Relaxed structures from a DFT study of interstitial N in In2O3 (Ia-3)

They can include metastable forms, forms that only their symmetry keeps from distorting, and reference structures, such as a clean host or a free molecule. Many lattices were held, and may come from another functional. Learned potentials proposed many of the starting structures, and made any amorphous part.

A supercell with the defect (64 In, 1 N and 96 O atoms, charge +1, net moment 2 μB), relaxed in HSE06:
161
Lattice="0 -10.157 -10.157 0 -10.157 10.157 -10.157 0 10.157" pbc="T T T"
In -2.189 -10.147 -7.624
In -0.005 -7.613 -7.28
O -0.963 -11.574 -6.422
O -1.417 -8.804 -6.048
In -2.581 -12.333 -5.117
In -5.08 -10.146 -5.064
O -1.516 -13.972 -4.232
O -3.646 -8.813 -4.1
O -4.115 -11.575 -3.732
O -1.369 -11.143 -3.698
O -0.97 -6.504 -3.742
In -0.136 -12.832 -3.147
In -2.226 -15.273 -2.539
In -2.88 -10.158 -2.53
In -2.189 -5.075 -2.541
In -5.084 -12.698 -2.195
In -0.009 -7.613 -2.198
O -3.744 -14.264 -1.425
O -1.006 -13.817 -1.439
O -6.42 -11.129 -1.419
O -1.336 -9.18 -1.397
O -4.113 -8.741 -1.343
O -0.965 -3.655 -1.335
O -1.408 -16.575 -0.97
O -3.65 -11.497 -0.97
O -1.426 -6.421 -0.973
In -5.071 -15.222 0.001
In -2.521 -13.023 -0.023
In -7.622 -12.353 -0.001
In -5.086 -10.167 0.005
In -2.568 -7.953 -0.016
In -5.041 -5.122 -0.006
In -0.008 -5.085 0.003
In -2.547 -2.883 0.002
In -0.009 -10.003 0.153
O -3.644 -16.562 0.967
O -1.383 -11.47 0.98
O -6.505 -8.825 0.972
O -3.652 -6.433 0.978
O -1.432 -1.342 0.967
O -0.964 -18.895 1.343
O -4.081 -13.798 1.341
O -6.053 -11.588 1.35
O -4.121 -3.662 1.346
O -1.317 -14.24 1.377
O -8.819 -11.13 1.42
O -3.739 -9.197 1.422
O -1.019 -8.671 1.388
O -6.415 -6.065 1.429
O -1.35 -4.111 1.425
In -5.083 -7.63 2.198
In -0.006 -2.541 2.187
In -2.869 -15.219 2.529
In -7.278 -10.166 2.537
In -2.889 -5.082 2.537
In -2.217 -10.158 2.566
In -5.08 -12.704 2.883
In -5.05 -2.551 2.934
O -1.34 -16.19 3.646
O -1.353 -6.075 3.637
O -4.099 -16.646 3.734
O -6.419 -14.266 3.661
O -9.192 -13.816 3.728
O -0.97 -11.58 3.732
O -3.742 -11.138 3.665
O -8.811 -9.19 3.665
O -6.049 -8.745 3.737
O -4.112 -6.503 3.735
O -6.428 -4.107 3.661
O -3.732 -0.947 3.661
O -3.657 -13.891 4.11
O -6.514 -11.501 4.122
O -1.42 -8.826 4.119
O -8.746 -6.428 4.113
O -3.672 -3.743 4.104
In -0.005 -5.138 5.029
In -2.541 -17.422 5.074
In -5.073 -15.234 5.083
In -0.004 -15.229 5.083
In -7.617 -13.051 5.073
In -2.538 -12.359 5.087
In -5.069 -10.163 5.071
In -0.002 -10.164 5.09
In -10.156 -10.144 5.073
In -7.61 -7.953 5.059
In -2.548 -7.288 5.071
In -5.092 -5.088 5.077
In -7.622 -2.882 5.09
O -6.499 -16.574 6.048
O -3.656 -8.822 6.047
O -6.507 -6.425 6.047
O -1.421 -13.893 6.055
O -8.751 -11.523 6.123
O -8.835 -14.319 6.434
O -6.073 -13.814 6.443
O -4.12 -11.581 6.43
O -9.17 -8.736 6.426
O -0.981 -6.516 6.415
O -6.05 -3.662 6.421
O -6.422 -19.339 6.505
O -3.735 -16.202 6.501
O -1.35 -11.134 6.502
O -6.391 -9.174 6.491
O -3.746 -6.059 6.491
O -8.816 -4.111 6.511
In -5.076 -17.773 7.271
In -5.068 -7.603 7.271
In -7.273 -15.237 7.617
In -2.883 -10.156 7.617
In -7.898 -10.084 7.586
In -7.276 -5.078 7.621
In -10.155 -17.774 7.96
In -5.079 -12.698 7.968
O -8.808 -16.183 8.734
O -3.717 -14.263 8.734
N -9.519 -11.468 8.733
O -1.347 -9.185 8.736
O -8.815 -6.071 8.735
O -6.052 -16.668 8.811
O -6.511 -11.144 8.808
O -4.102 -8.72 8.807
O -6.047 -6.498 8.812
O -9.185 -1.415 8.816
O -8.916 -12.545 8.904
O -8.739 -18.96 9.181
O -6.425 -13.924 9.22
O -3.691 -11.492 9.188
O -8.726 -8.842 9.195
O -6.505 -3.736 9.189
In -10.138 -15.215 10.135
In -5.067 -10.108 10.145
In -7.618 -17.432 10.163
In 0 -10.157 10.154
In -2.526 -7.95 10.161
In -7.605 -7.257 10.158
In -7.341 -12.479 10.422
O -6.495 -8.799 11.132
O -8.74 -3.741 11.122
O -8.681 -13.917 11.202
O -9.191 -16.658 11.492
O -8.742 -11.14 11.516
O -9.18 -6.512 11.494
O -5.923 -11.511 11.583
O -3.726 -9.163 11.578
O -6.411 -6.036 11.577
In -10.138 -12.694 12.36
In -5.065 -7.6 12.355
In -7.957 -15.272 12.726
In -7.25 -10.124 12.721
In -7.955 -5.07 12.683
In -10.148 -7.612 13.06
O -8.82 -9.198 13.804
O -9.191 -13.808 13.913
O -6.042 -8.719 13.902
O -8.718 -6.435 14.245
O -6.5 -11.496 14.277
In -7.614 -7.962 15.245
O -8.738 -11.498 16.213
O -9.183 -8.732 16.573
In -10.156 -12.696 17.439
In -7.961 -10.155 17.778
